Relaxed surfaces of In3Ta6C4 (P-6m2)

Miller indices refer to the conventional cell with roughly a = 3.1 Å, c = 22.6 Å. A slab's termination, or an adsorbate's site, needn't be the most stable one. Unless it was free, the lattice is the bulk crystal's, which may come from another functional.

A (0001) slab (4 C, 3 In and 6 Ta atoms), relaxed in r2SCAN:
13
Lattice="3.1377 0 0 -1.5688 2.7173 0 0 0 34.6557" pbc="T T F"
In 0 0 7.359
Ta 1.569 0.906 9.849
C 0 1.812 11.069
Ta 0 0 12.38
C 1.569 0.906 13.679
Ta 0 1.812 14.908
In 0 0 17.328
Ta 0 1.812 19.748
C 1.569 0.906 20.976
Ta 0 0 22.276
C 0 1.812 23.587
Ta 1.569 0.906 24.807
In 0 0 27.296
